Relaxed point defects in Ba2Y2O5 (C2/m)

Each is one defect in a periodic cell, named by the atoms that it adds and removes. Nearby atoms may have rearranged, and its site needn't be the most stable one. Unless it was free, the lattice is the bulk crystal's, which may come from another functional.

Zr in place of one Y atom (Ba32O80Y31Zr, charge +1), loosely relaxed in r2SCAN:
144
Lattice="-7.8594 0 11.7846 -12.3456 8.5982 0.0025 -12.3456 -8.5982 0.0025" pbc="T T T"
O -18.531 -2.147 0.028
O -6.165 -2.145 0.024
O -12.344 0 0.03
O -18.531 2.147 0.028
O -6.165 2.145 0.024
O -12.338 -4.327 0.052
Ba -20.215 0 0.149
O -12.338 4.327 0.052
Ba -14.05 -6.429 0.169
Ba -7.87 -4.304 0.155
Ba -14.04 -2.145 0.16
Ba -7.867 0 0.152
Ba -14.04 2.145 0.16
Ba -7.87 4.304 0.155
Ba -14.05 6.428 0.169
O -24.638 0 0.272
O -14.821 -4.295 1.641
O -8.644 -2.154 1.638
O -14.822 0 1.643
O -8.644 2.153 1.638
O -14.821 4.294 1.641
O -21.012 -2.136 1.655
O -2.332 0 1.686
O -21.012 2.135 1.655
O -12.039 -6.554 2.328
O -18.105 -4.298 2.287
O -11.94 -2.161 2.288
O -18.108 0 2.278
O -5.707 0 2.275
O -11.94 2.161 2.288
O -18.105 4.299 2.286
O -12.039 6.555 2.327
Y -6.399 -2.148 2.447
Y -6.399 2.148 2.447
Y -12.594 -4.302 2.465
Y -18.759 -2.144 2.462
Zr -24.922 0 2.46
Y -12.582 0 2.461
Y -18.759 2.144 2.462
Y -12.594 4.303 2.465
Y -16.048 -4.289 3.475
Y -9.874 -2.158 3.466
Y -22.221 -2.134 3.499
Y -16.049 0 3.48
Y -3.683 0 3.473
Y -22.221 2.134 3.499
Y -9.874 2.158 3.466
Y -16.048 4.289 3.475
O -16.67 -6.452 3.637
O -10.539 -4.333 3.62
O -23.001 0 3.585
O -10.512 0 3.638
O -10.539 4.333 3.62
O -16.67 6.452 3.637
O -16.707 -2.147 3.66
O -16.708 2.147 3.661
O -26.048 0 4.191
O -13.805 -4.292 4.296
O -7.625 -2.157 4.285
O -19.998 -2.132 4.296
O -13.806 0 4.294
O -19.998 2.133 4.296
O -7.625 2.158 4.285
O -13.805 4.292 4.296
Ba -8.41 0 5.739
Ba -14.571 -6.43 5.771
Ba -20.75 -4.299 5.78
Ba -14.583 -2.145 5.785
Ba -20.738 0 5.812
Ba -14.583 2.145 5.785
Ba -20.75 4.299 5.78
Ba -14.571 6.431 5.771
O -16.271 -4.306 5.909
O -10.104 -2.162 5.893
O -22.455 -2.128 5.9
O -28.555 0 5.871
O -16.28 0 5.918
O -22.455 2.128 5.9
O -10.104 2.162 5.893
O -16.271 4.306 5.909
Ba -17.948 -6.444 6.025
Ba -11.79 -4.295 6.047
Ba -11.789 0 6.034
Ba -11.79 4.295 6.047
Ba -17.949 6.444 6.025
Ba -17.963 -2.15 6.05
Ba -24.148 0 6.064
Ba -17.963 2.151 6.05
O -18.748 -4.317 7.531
O -24.917 -2.153 7.533
O -12.564 -2.149 7.534
O -18.755 0 7.541
O -6.382 0 7.492
O -12.564 2.148 7.534
O -24.917 2.152 7.533
O -18.748 4.317 7.531
O -9.656 0 8.14
O -15.849 -6.454 8.151
O -22.017 -4.309 8.171
O -15.857 -2.152 8.172
O -22.031 0 8.181
O -15.857 2.152 8.173
O -22.017 4.309 8.171
O -15.849 6.455 8.151
Y -10.335 -2.142 8.349
Y -28.84 0 8.346
Y -10.335 2.143 8.349
Y -16.505 -4.304 8.351
Y -22.678 -2.154 8.361
Y -16.509 0 8.353
Y -22.678 2.154 8.361
Y -16.505 4.304 8.351
Y -7.592 0 9.295
Y -19.964 -4.311 9.371
Y -26.146 -2.15 9.368
Y -13.798 -2.15 9.368
Y -19.973 0 9.384
Y -26.146 2.15 9.368
Y -13.798 2.15 9.368
Y -19.964 4.311 9.371
O -26.808 0 9.549
O -20.614 -6.477 9.584
O -14.454 -4.302 9.552
O -20.62 -2.16 9.558
O -14.445 0 9.554
O -20.62 2.16 9.558
O -14.454 4.302 9.552
O -20.614 6.476 9.584
O -17.737 -4.313 10.186
O -23.909 -2.151 10.188
O -11.556 -2.137 10.186
O -30.114 0 10.172
O -17.735 0 10.189
O -11.555 2.138 10.186
O -23.909 2.152 10.188
O -17.737 4.314 10.186
Ba -18.521 -6.457 11.699
Ba -24.698 -4.293 11.674
Ba -18.517 -2.154 11.675
Ba -24.694 0 11.677
Ba -12.331 0 11.665
Ba -18.517 2.154 11.675
Ba -24.698 4.293 11.674
Ba -18.521 6.456 11.699

Zr in place of one Y atom (Ba16O40Y15Zr, charge +1), loosely relaxed in HSE06:
72
Lattice="3.9297 -8.5982 -5.8923 -3.9297 -8.5982 5.8923 -12.3456 0 0.0025" pbc="T T T"
Ba -3.933 -8.598 -5.764
O -8.349 -8.599 -5.596
O -4.726 -10.739 -4.272
O -4.726 -6.455 -4.272
O 1.595 -8.598 -4.226
O -8.116 -10.65 -3.579
O -1.786 -8.6 -3.636
O -8.115 -6.547 -3.578
Y -2.469 -10.755 -3.461
Zr -8.644 -8.599 -3.452
Y -2.469 -6.445 -3.462
Y 0.239 -12.921 -2.449
Y -5.942 -10.745 -2.432
O -6.712 -8.599 -2.354
Y 0.248 -8.598 -2.441
Y -5.943 -6.454 -2.433
Y 0.241 -4.276 -2.449
O -6.615 -12.877 -2.297
O -0.394 -10.758 -2.276
O -0.394 -6.439 -2.277
O -6.614 -4.321 -2.297
O -9.767 -8.602 -1.72
O -9.881 -12.923 -1.621
O -3.705 -10.74 -1.633
O -3.705 -6.462 -1.633
O -9.88 -4.28 -1.62
Ba -10.67 -15.059 -0.1
Ba -4.491 -12.889 -0.138
Ba -10.644 -10.771 -0.14
O -12.285 -8.599 -0.053
Ba -4.472 -8.6 -0.149
Ba -10.643 -6.429 -0.141
Ba -4.492 -4.311 -0.138
Ba -10.67 -2.14 -0.102
O -6.174 -15.043 -0.002
O -12.332 -12.915 0.033
O -6.183 -10.731 -0.047
O -6.183 -6.469 -0.046
O -12.332 -4.284 0.032
O -6.174 -2.154 -0.003
Ba -7.86 -12.902 0.131
Ba -1.668 -10.753 0.103
Ba -7.856 -8.598 0.129
Ba -1.668 -6.444 0.101
Ba -7.859 -4.295 0.131
Ba -1.699 -15.029 0.154
Ba -1.698 -2.17 0.154
O -2.483 -12.873 1.607
O -8.641 -10.747 1.62
O -2.463 -8.596 1.577
O -8.641 -6.448 1.62
O -2.484 -4.324 1.607
O -11.932 -10.746 2.248
O -5.731 -8.599 2.23
O -11.932 -6.452 2.248
O -5.75 -12.88 2.26
O -5.75 -4.32 2.26
Y -12.593 -12.893 2.445
Y -6.416 -10.737 2.448
Y -12.57 -8.599 2.441
Y -6.416 -6.461 2.448
Y -12.594 -4.304 2.445
Y -9.872 -10.751 3.445
Y -3.665 -8.6 3.378
Y -9.871 -6.447 3.445
O -10.526 -8.598 3.635
O -4.342 -10.714 3.675
O -4.341 -6.484 3.674
O -7.632 -10.738 4.276
O -13.841 -8.6 4.255
O -7.632 -6.465 4.276
Ba -8.41 -8.599 5.756

Zr in place of one Y atom (Ba16O40Y15Zr, atomic moments summing to 0.5 μB), loosely relaxed in HSE06:
72
Lattice="3.9297 -8.5982 -5.8923 -3.9297 -8.5982 5.8923 -12.3456 0 0.0025" pbc="T T T"
Ba -3.935 -8.606 -5.755
O -8.356 -8.598 -5.589
O -4.729 -10.748 -4.266
O -4.727 -6.464 -4.266
O 1.591 -8.605 -4.218
O -8.111 -10.656 -3.578
O -1.796 -8.602 -3.639
O -8.112 -6.546 -3.578
Y -2.471 -10.755 -3.46
Zr -8.641 -8.599 -3.452
Y -2.47 -6.447 -3.461
Y 0.235 -12.92 -2.445
Y -5.95 -10.746 -2.432
Y 0.245 -8.6 -2.441
Y -5.944 -6.452 -2.43
Y 0.235 -4.278 -2.445
O -6.611 -12.88 -2.289
O -0.393 -10.758 -2.266
O -6.71 -8.598 -2.344
O -0.393 -6.441 -2.266
O -6.611 -4.32 -2.29
O -9.769 -8.596 -1.722
O -9.886 -12.917 -1.622
O -3.707 -10.737 -1.637
O -3.707 -6.454 -1.636
O -9.884 -4.274 -1.621
Ba -4.475 -8.597 -0.164
Ba -10.671 -15.057 -0.111
Ba -4.488 -12.887 -0.147
Ba -10.647 -10.764 -0.148
Ba -10.648 -6.427 -0.147
Ba -4.488 -4.303 -0.146
Ba -10.672 -2.131 -0.113
O -6.178 -15.045 -0.002
O -12.333 -12.917 0.034
O -6.186 -10.734 -0.045
O -12.286 -8.6 -0.048
O -6.185 -6.466 -0.042
O -12.333 -4.284 0.033
O -6.18 -2.158 -0.005
Ba -7.864 -12.909 0.139
Ba -1.672 -10.761 0.114
Ba -7.861 -8.605 0.141
Ba -1.672 -6.45 0.113
Ba -7.864 -4.301 0.139
Ba -1.701 -15.041 0.166
Ba -1.702 -2.17 0.168
O -2.48 -12.882 1.617
O -8.64 -10.754 1.625
O -2.462 -8.604 1.577
O -8.641 -6.454 1.623
O -2.48 -4.331 1.616
O -11.937 -10.749 2.245
O -5.739 -8.601 2.221
O -11.938 -6.453 2.244
O -5.755 -12.882 2.256
O -5.756 -4.32 2.254
Y -12.596 -12.894 2.446
Y -6.417 -10.74 2.449
Y -12.569 -8.601 2.438
Y -6.417 -6.461 2.448
Y -12.596 -4.307 2.447
Y -9.874 -10.752 3.448
Y -3.669 -8.6 3.37
Y -9.872 -6.448 3.447
O -10.524 -8.599 3.64
O -4.338 -10.713 3.681
O -4.337 -6.485 3.678
O -13.847 -8.595 4.249
O -7.637 -10.735 4.272
O -7.638 -6.457 4.27
Ba -8.408 -8.594 5.749

Hf in place of one Y atom (Ba32HfO80Y31, charge +1), relaxed in r2SCAN:
144
Lattice="-7.8594 0 11.7846 -12.3456 8.5982 0.0025 -12.3456 -8.5982 0.0025" pbc="T T T"
O -12.337 -4.333 0.042
O -18.534 -2.146 0.015
O -6.162 -2.144 0.013
O -12.346 0 0.017
O -18.534 2.146 0.014
O -6.162 2.144 0.013
O -12.337 4.333 0.042
Ba -7.87 -4.306 0.144
Ba -14.038 -2.149 0.149
Ba -20.216 0 0.132
Ba -7.865 0 0.14
Ba -14.038 2.149 0.149
Ba -7.87 4.306 0.144
Ba -14.046 -6.439 0.171
Ba -14.046 6.438 0.17
O -24.61 0 0.34
O -14.822 -4.299 1.629
O -8.644 -2.154 1.623
O -21.017 -2.133 1.645
O -14.822 0 1.631
O -21.017 2.133 1.645
O -8.644 2.153 1.623
O -14.822 4.299 1.628
O -2.305 0 1.687
O -12.063 -6.562 2.343
O -18.104 -4.295 2.273
O -11.94 -2.162 2.275
O -18.109 0 2.263
O -5.706 0 2.266
O -11.94 2.163 2.275
O -18.104 4.296 2.273
O -12.063 6.563 2.343
Y -6.396 -2.151 2.432
Y -12.58 0 2.447
Y -6.396 2.151 2.432
Y -12.597 -4.309 2.457
Y -18.763 -2.142 2.452
Hf -24.917 0 2.463
Y -18.763 2.142 2.452
Y -12.597 4.31 2.457
Y -9.876 -2.163 3.45
Y -9.876 2.162 3.45
Y -16.048 -4.288 3.464
Y -22.228 -2.131 3.49
Y -16.05 0 3.468
Y -3.67 0 3.461
Y -22.228 2.131 3.49
Y -16.048 4.287 3.464
O -16.667 -6.452 3.625
O -10.539 -4.337 3.607
O -16.71 -2.145 3.649
O -23.026 0 3.564
O -10.509 0 3.622
O -16.71 2.145 3.649
O -10.539 4.337 3.607
O -16.667 6.452 3.625
O -26.038 0 4.185
O -13.808 -4.283 4.287
O -7.624 -2.16 4.269
O -20 -2.126 4.287
O -13.806 0 4.281
O -20 2.127 4.287
O -7.624 2.161 4.269
O -13.808 4.284 4.287
Ba -8.411 0 5.71
Ba -14.565 -6.431 5.755
Ba -20.75 -4.299 5.767
Ba -14.584 -2.141 5.775
Ba -20.737 0 5.809
Ba -14.584 2.142 5.775
Ba -20.75 4.299 5.767
Ba -14.565 6.431 5.755
O -16.272 -4.304 5.898
O -10.105 -2.164 5.877
O -22.454 -2.127 5.891
O -28.554 0 5.86
O -16.281 0 5.909
O -22.454 2.127 5.891
O -10.105 2.164 5.877
O -16.272 4.304 5.898
Ba -17.946 -6.44 6.01
Ba -11.789 -4.29 6.037
Ba -17.964 -2.15 6.04
Ba -11.785 0 6.021
Ba -17.964 2.15 6.04
Ba -11.789 4.29 6.037
Ba -17.946 6.44 6.01
Ba -24.152 0 6.059
O -18.749 -4.32 7.52
O -24.915 -2.158 7.523
O -12.564 -2.146 7.525
O -18.753 0 7.533
O -6.384 0 7.467
O -12.564 2.145 7.526
O -24.915 2.158 7.523
O -18.75 4.319 7.52
O -15.847 -6.454 8.139
O -9.651 0 8.116
O -15.847 6.454 8.139
O -22.017 -4.312 8.162
O -15.858 -2.152 8.163
O -22.03 0 8.177
O -15.858 2.152 8.163
O -22.017 4.313 8.162
Y -16.507 -4.305 8.341
Y -10.335 -2.14 8.337
Y -28.834 0 8.327
Y -16.507 0 8.345
Y -10.335 2.141 8.337
Y -16.507 4.306 8.341
Y -22.677 -2.155 8.352
Y -22.677 2.156 8.352
Y -7.586 0 9.263
Y -19.964 -4.318 9.364
Y -26.145 -2.151 9.356
Y -13.799 -2.149 9.359
Y -19.973 0 9.376
Y -13.799 2.149 9.359
Y -26.145 2.151 9.356
Y -19.964 4.318 9.364
O -14.454 -4.301 9.54
O -20.617 -2.164 9.548
O -26.807 0 9.532
O -14.443 0 9.546
O -20.617 2.164 9.548
O -14.454 4.301 9.54
O -20.613 -6.487 9.578
O -20.613 6.486 9.578
O -17.737 -4.318 10.177
O -23.908 -2.153 10.178
O -11.552 -2.132 10.177
O -30.12 0 10.151
O -17.734 0 10.181
O -11.552 2.132 10.177
O -23.908 2.153 10.178
O -17.737 4.318 10.177
Ba -18.529 -6.468 11.697
Ba -24.697 -4.295 11.661
Ba -18.518 -2.157 11.662
Ba -24.693 0 11.664
Ba -12.329 0 11.66
Ba -18.518 2.157 11.662
Ba -24.697 4.295 11.661
Ba -18.529 6.468 11.697

Hf in place of one Y atom (Ba16HfO40Y15, charge +1), loosely relaxed in HSE06:
72
Lattice="3.9297 -8.5982 -5.8923 -3.9297 -8.5982 5.8923 -12.3456 0 0.0025" pbc="T T T"
Ba -3.934 -8.598 -5.765
O -8.334 -8.599 -5.564
O -4.726 -10.737 -4.27
O -4.727 -6.457 -4.27
O 1.621 -8.599 -4.216
O -8.14 -10.642 -3.569
O -1.781 -8.6 -3.639
O -8.139 -6.555 -3.569
Y -2.467 -10.754 -3.461
Y -2.467 -6.445 -3.462
Hf -8.645 -8.599 -3.447
Y 0.24 -12.926 -2.447
Y -5.949 -10.742 -2.432
O -6.734 -8.6 -2.377
Y 0.258 -8.598 -2.441
Y -5.949 -6.456 -2.433
Y 0.243 -4.272 -2.447
O -6.617 -12.874 -2.301
O -0.389 -10.759 -2.279
O -0.39 -6.437 -2.279
O -6.616 -4.324 -2.301
O -9.758 -8.603 -1.722
O -9.882 -12.929 -1.62
O -3.705 -10.737 -1.634
O -3.705 -6.465 -1.635
O -9.881 -4.272 -1.619
Ba -4.469 -8.599 -0.153
Ba -10.674 -15.065 -0.093
Ba -4.49 -12.888 -0.14
Ba -10.638 -10.773 -0.143
O -6.185 -10.727 -0.057
O -12.28 -8.599 -0.058
O -6.184 -6.473 -0.056
Ba -10.637 -6.427 -0.147
Ba -4.492 -4.313 -0.141
Ba -10.674 -2.135 -0.094
O -6.175 -15.043 -0.003
O -12.333 -12.917 0.034
O -12.332 -4.282 0.034
O -6.175 -2.155 -0.004
Ba -7.86 -12.905 0.133
Ba -1.663 -10.754 0.099
Ba -7.857 -8.598 0.12
Ba -1.663 -6.443 0.097
Ba -7.859 -4.294 0.132
Ba -1.699 -15.031 0.166
Ba -1.698 -2.168 0.164
O -2.485 -12.867 1.606
O -8.638 -10.746 1.621
O -2.461 -8.597 1.57
O -8.639 -6.447 1.621
O -2.486 -4.329 1.607
O -11.931 -10.746 2.246
O -5.729 -8.6 2.226
O -11.93 -6.452 2.245
O -5.75 -12.877 2.26
O -5.75 -4.322 2.26
Y -12.596 -12.896 2.446
Y -12.567 -8.599 2.44
Y -6.418 -6.463 2.45
Y -12.597 -4.301 2.445
Y -6.418 -10.736 2.451
Y -9.874 -10.752 3.443
Y -3.661 -8.6 3.37
Y -9.872 -6.445 3.444
O -10.524 -8.598 3.636
O -4.342 -10.709 3.679
O -4.342 -6.49 3.679
O -7.633 -10.734 4.277
O -13.843 -8.6 4.251
O -7.631 -6.468 4.277
Ba -8.41 -8.599 5.757

F in place of one O atom (Ba32FO79Y32, charge +1), relaxed in r2SCAN:
144
Lattice="-7.8594 0 11.7846 -12.3456 8.5982 0.0025 -12.3456 -8.5982 0.0025" pbc="T T T"
O -12.345 -4.308 0.003
O -18.528 -2.146 0.003
O -6.162 -2.146 0.005
O -12.345 0 0.004
O -18.528 2.147 0.003
O -6.162 2.147 0.005
O -12.345 4.308 0.004
Ba -7.85 -4.282 0.14
Ba -14.035 -2.14 0.141
Ba -20.219 0 0.135
Ba -7.859 0 0.135
Ba -14.036 2.141 0.141
Ba -7.85 4.282 0.14
Ba -14.062 -6.39 0.165
Ba -14.062 6.391 0.165
O -14.817 -4.302 1.614
O -8.642 -2.15 1.616
O -21.003 -2.145 1.616
O -14.818 0 1.624
O -2.39 0 1.624
O -21.003 2.145 1.616
O -8.642 2.151 1.616
O -14.817 4.302 1.614
O -11.938 -6.484 2.209
O -11.938 6.485 2.209
O -18.095 -4.298 2.26
O -11.929 -2.155 2.26
O -18.106 0.001 2.255
O -5.729 0.001 2.264
O -11.929 2.156 2.26
O -18.095 4.299 2.26
Y -12.571 -4.3 2.443
Y -18.753 -2.147 2.44
Y -6.397 -2.149 2.432
Y -12.577 0 2.441
Y -18.753 2.148 2.439
Y -6.397 2.15 2.432
Y -12.571 4.301 2.443
Y -24.942 0.001 2.57
Y -9.872 -2.16 3.447
Y -9.872 2.16 3.447
Y -16.04 -4.294 3.459
Y -22.21 -2.142 3.462
Y -16.045 0 3.46
Y -3.693 0 3.464
Y -22.209 2.142 3.462
Y -16.04 4.294 3.459
O -16.677 -6.45 3.63
O -10.532 -4.317 3.622
O -16.698 -2.149 3.638
O -10.512 0 3.624
O -16.698 2.149 3.638
O -10.532 4.318 3.622
O -16.677 6.451 3.63
O -22.893 0 3.683
O -13.8 -4.309 4.27
O -7.628 -2.159 4.263
O -19.988 -2.144 4.27
O -26.148 0.001 4.335
O -13.802 0 4.274
O -19.988 2.144 4.27
O -7.628 2.16 4.263
O -13.8 4.309 4.27
Ba -8.415 0 5.694
Ba -14.59 -6.437 5.784
Ba -20.757 -4.296 5.762
Ba -14.581 -2.146 5.765
Ba -20.762 0 5.774
Ba -14.581 2.147 5.765
Ba -20.757 4.297 5.762
Ba -14.59 6.437 5.784
O -16.275 -4.296 5.896
O -22.448 -2.158 5.91
O -10.102 -2.158 5.881
O -16.275 0 5.896
O -3.929 0.001 5.893
O -22.448 2.158 5.91
O -10.102 2.158 5.881
O -16.275 4.297 5.896
Ba -17.961 -6.437 6.008
Ba -11.793 -4.296 6.029
Ba -17.969 -2.146 6.026
Ba -11.788 0 6.018
Ba -17.969 2.147 6.026
Ba -11.793 4.297 6.029
Ba -17.961 6.438 6.008
Ba -24.135 0 6.098
O -18.75 -4.308 7.521
O -24.922 -2.16 7.529
O -12.562 -2.144 7.521
O -18.748 0 7.518
O -6.402 0 7.458
O -12.562 2.145 7.521
O -24.922 2.16 7.529
O -18.75 4.308 7.521
O -9.658 0 8.109
O -15.873 -6.45 8.162
O -22.018 -4.316 8.168
O -15.852 -2.148 8.154
O -22.038 0.001 8.167
O -15.852 2.149 8.153
O -22.018 4.317 8.168
O -15.873 6.451 8.162
Y -16.51 -4.293 8.333
Y -22.678 -2.159 8.345
Y -10.34 -2.142 8.329
Y -28.858 0.001 8.329
Y -16.505 0.001 8.331
Y -10.34 2.143 8.329
Y -22.678 2.16 8.345
Y -16.51 4.294 8.333
Y -7.61 0 9.224
Y -19.979 -4.3 9.348
Y -19.979 4.3 9.348
Y -26.153 -2.15 9.36
Y -13.797 -2.147 9.352
Y -19.974 0 9.351
Y -13.797 2.148 9.352
Y -26.153 2.15 9.36
O -14.455 -4.298 9.532
O -20.622 -2.155 9.532
O -26.82 0 9.528
O -14.444 0 9.536
O -20.622 2.156 9.532
O -14.455 4.298 9.532
O -20.613 -6.483 9.58
O -20.613 6.483 9.58
O -17.733 -4.301 10.177
O -23.908 -2.15 10.176
O -11.547 -2.145 10.175
O -30.158 0 10.168
O -17.732 0.001 10.168
O -11.547 2.145 10.175
O -23.908 2.151 10.176
O -17.733 4.302 10.177
Ba -18.488 -6.39 11.625
Ba -18.487 6.39 11.626
Ba -24.7 -4.282 11.652
Ba -18.515 -2.14 11.651
Ba -24.691 0 11.657
Ba -12.33 0.001 11.657
Ba -18.515 2.141 11.651
Ba -24.7 4.283 11.652
F -7.862 0 11.776

Mo in place of one Y atom (Ba16MoO40Y15, charge +3), loosely relaxed in r2SCAN:
72
Lattice="3.9297 -8.5982 -5.8923 -3.9297 -8.5982 5.8923 -12.3456 0 0.0025" pbc="T T T"
Ba -3.942 -8.598 -5.756
O -8.328 -8.602 -5.315
O -4.726 -10.734 -4.282
O -4.727 -6.457 -4.284
O 1.77 -8.601 -4.156
O -1.754 -8.6 -3.634
Y -2.457 -10.767 -3.488
O -8.248 -10.489 -3.491
O -8.248 -6.706 -3.489
Y -2.456 -6.43 -3.489
Mo -8.626 -8.596 -3.432
Y 0.23 -12.951 -2.456
O -6.828 -8.601 -2.47
Y 0.232 -4.248 -2.456
Y -5.904 -10.755 -2.42
Y 0.211 -8.599 -2.434
Y -5.905 -6.446 -2.422
O -6.638 -12.845 -2.348
O -0.369 -10.775 -2.299
O -0.37 -6.423 -2.3
O -6.635 -4.353 -2.348
O -9.649 -8.605 -1.858
O -3.71 -10.749 -1.658
O -3.712 -6.458 -1.66
O -9.894 -12.954 -1.613
O -9.895 -4.248 -1.612
Ba -4.45 -8.6 -0.191
Ba -10.658 -15.048 -0.106
Ba -4.485 -12.881 -0.145
Ba -10.643 -10.807 -0.135
O -6.194 -10.701 -0.1
O -12.215 -8.599 -0.132
O -6.191 -6.497 -0.099
Ba -10.641 -6.393 -0.141
Ba -4.485 -4.318 -0.146
Ba -10.654 -2.152 -0.112
O -6.167 -15.032 -0.006
O -6.168 -2.165 -0.006
O -12.317 -12.947 0.097
Ba -7.855 -12.889 0.137
Ba -1.662 -10.753 0.073
Ba -7.872 -8.595 0.144
Ba -1.663 -6.441 0.071
O -12.316 -4.25 0.096
Ba -7.855 -4.308 0.132
Ba -1.726 -15.006 0.207
Ba -1.728 -2.195 0.194
O -2.427 -8.594 1.513
O -2.488 -12.84 1.607
O -8.637 -10.735 1.627
O -8.637 -6.451 1.627
O -2.488 -4.351 1.608
O -11.949 -10.741 2.249
O -5.721 -8.601 2.178
O -11.947 -6.459 2.247
O -5.74 -12.856 2.257
O -5.741 -4.343 2.257
Y -12.61 -12.845 2.453
Y -6.429 -10.726 2.464
Y -12.576 -8.599 2.459
Y -6.428 -6.475 2.461
Y -12.61 -4.354 2.45
Y -3.658 -8.599 3.274
Y -9.872 -10.754 3.455
Y -9.869 -6.445 3.455
O -10.528 -8.598 3.646
O -4.348 -10.675 3.731
O -4.35 -6.522 3.733
O -7.632 -10.733 4.293
O -13.905 -8.601 4.258
O -7.629 -6.474 4.294
Ba -8.402 -8.601 5.738

Mo in place of one Y atom (Ba16MoO40Y15, charge +1, atomic moments summing to 1.8 μB), loosely relaxed in r2SCAN:
72
Lattice="3.9297 -8.5982 -5.8923 -3.9297 -8.5982 5.8923 -12.3456 0 0.0025" pbc="T T T"
Ba -3.985 -8.598 -5.73
O -8.313 -8.599 -5.346
O 1.35 -8.598 -4.357
O -4.728 -10.77 -4.273
O -4.728 -6.42 -4.273
O -1.841 -8.6 -3.604
Y -2.473 -10.772 -3.474
O -8.107 -10.73 -3.495
O -8.107 -6.468 -3.495
Y -2.473 -6.426 -3.473
Mo -8.446 -8.599 -3.387
O -6.706 -8.598 -2.471
Y 0.231 -8.599 -2.497
Y 0.228 -12.95 -2.429
Y -5.959 -10.813 -2.437
Y -5.959 -6.384 -2.437
Y 0.227 -4.248 -2.429
O -6.596 -12.923 -2.294
O -0.391 -10.779 -2.3
O -0.39 -6.419 -2.301
O -6.596 -4.274 -2.293
O -9.711 -8.602 -1.876
O -9.885 -12.976 -1.606
O -3.698 -10.788 -1.637
O -3.698 -6.42 -1.637
O -9.885 -4.229 -1.606
Ba -10.616 -10.767 -0.186
Ba -4.462 -8.601 -0.241
Ba -10.616 -6.433 -0.186
Ba -10.682 -15.052 -0.08
Ba -4.466 -12.911 -0.137
O -6.205 -10.711 -0.117
O -12.22 -8.6 -0.073
O -6.204 -6.488 -0.116
Ba -4.466 -4.289 -0.137
Ba -10.682 -2.147 -0.081
O -6.198 -15.032 0.004
O -12.312 -12.895 0.037
O -12.311 -4.303 0.038
O -6.198 -2.167 0.004
Ba -7.852 -12.884 0.132
Ba -1.65 -10.757 0.08
Ba -7.869 -8.597 0.113
Ba -1.65 -6.438 0.078
Ba -7.853 -4.312 0.133
Ba -1.704 -15.085 0.292
Ba -1.704 -2.113 0.292
O -2.46 -8.595 1.508
O -2.48 -12.841 1.626
O -8.625 -10.707 1.626
O -8.625 -6.482 1.626
O -2.48 -4.351 1.625
O -11.908 -10.727 2.222
O -5.72 -8.6 2.165
O -11.909 -6.473 2.222
O -5.745 -12.848 2.258
O -5.745 -4.352 2.258
Y -12.566 -8.599 2.427
Y -12.596 -12.862 2.453
Y -6.418 -10.722 2.484
Y -6.418 -6.477 2.486
Y -12.596 -4.336 2.452
Y -3.653 -8.599 3.293
Y -9.873 -10.733 3.446
Y -9.873 -6.466 3.447
O -4.353 -10.672 3.729
O -10.579 -8.599 3.655
O -4.352 -6.525 3.728
O -13.895 -8.603 4.241
O -7.625 -10.737 4.296
O -7.626 -6.47 4.296
Ba -8.468 -8.601 5.735

Mo in place of one Y atom (Ba16MoO40Y15, charge -1), loosely relaxed in r2SCAN:
72
Lattice="3.9297 -8.5982 -5.8923 -3.9297 -8.5982 5.8923 -12.3456 0 0.0025" pbc="T T T"
Ba -3.949 -8.602 -5.729
O -4.718 -10.786 -4.256
O 1.141 -8.603 -4.346
O -4.718 -6.413 -4.256
O -1.921 -8.604 -3.592
O -8.009 -10.527 -3.526
O -8.01 -6.679 -3.525
Y -2.513 -10.782 -3.446
Y -2.513 -6.425 -3.446
Mo -8.425 -8.602 -2.831
Y 0.103 -8.604 -2.479
Y 0.24 -12.922 -2.42
Y -5.927 -10.768 -2.381
Y -5.922 -6.436 -2.379
Y 0.242 -4.288 -2.422
O -6.63 -12.896 -2.283
O -6.336 -8.601 -2.333
O -6.632 -4.309 -2.278
O -0.454 -10.773 -2.229
O -0.458 -6.432 -2.226
O -9.906 -8.607 -1.696
O -9.879 -12.939 -1.619
O -3.687 -10.815 -1.596
O -3.685 -6.398 -1.595
O -9.881 -4.274 -1.618
Ba -10.636 -10.751 -0.158
Ba -4.453 -8.606 -0.171
Ba -10.637 -6.461 -0.159
Ba -10.669 -15.116 -0.106
Ba -4.433 -12.965 -0.112
Ba -4.435 -4.241 -0.105
Ba -10.668 -2.09 -0.106
O -6.212 -15.042 -0.029
O -6.124 -10.786 0.017
O -12.291 -8.605 -0.032
O -6.122 -6.418 0.018
O -6.21 -2.168 -0.024
O -12.289 -12.95 0.083
Ba -7.864 -12.888 0.13
O -12.288 -4.256 0.087
Ba -7.866 -4.32 0.132
Ba -1.677 -10.791 0.156
Ba -7.813 -8.601 0.163
Ba -1.678 -6.419 0.16
Ba -1.622 -15.253 0.301
Ba -1.622 -1.957 0.296
O -2.459 -12.94 1.643
O -8.665 -10.786 1.619
O -2.404 -8.602 1.555
O -8.665 -6.417 1.621
O -2.459 -4.263 1.643
O -11.948 -10.782 2.247
O -5.735 -8.605 2.215
O -11.946 -6.429 2.247
O -5.757 -12.91 2.252
O -5.755 -4.298 2.256
Y -12.57 -12.934 2.441
Y -12.564 -8.604 2.425
Y -12.569 -4.275 2.442
Y -6.387 -10.761 2.454
Y -6.387 -6.446 2.453
Y -9.882 -10.768 3.44
Y -3.708 -8.604 3.379
Y -9.883 -6.44 3.443
O -4.345 -10.776 3.584
O -10.531 -8.604 3.594
O -4.345 -6.433 3.584
O -7.622 -10.748 4.281
O -13.744 -8.606 4.261
O -7.621 -6.468 4.28
O -3.964 -8.604 5.546
Ba -8.492 -8.605 5.678
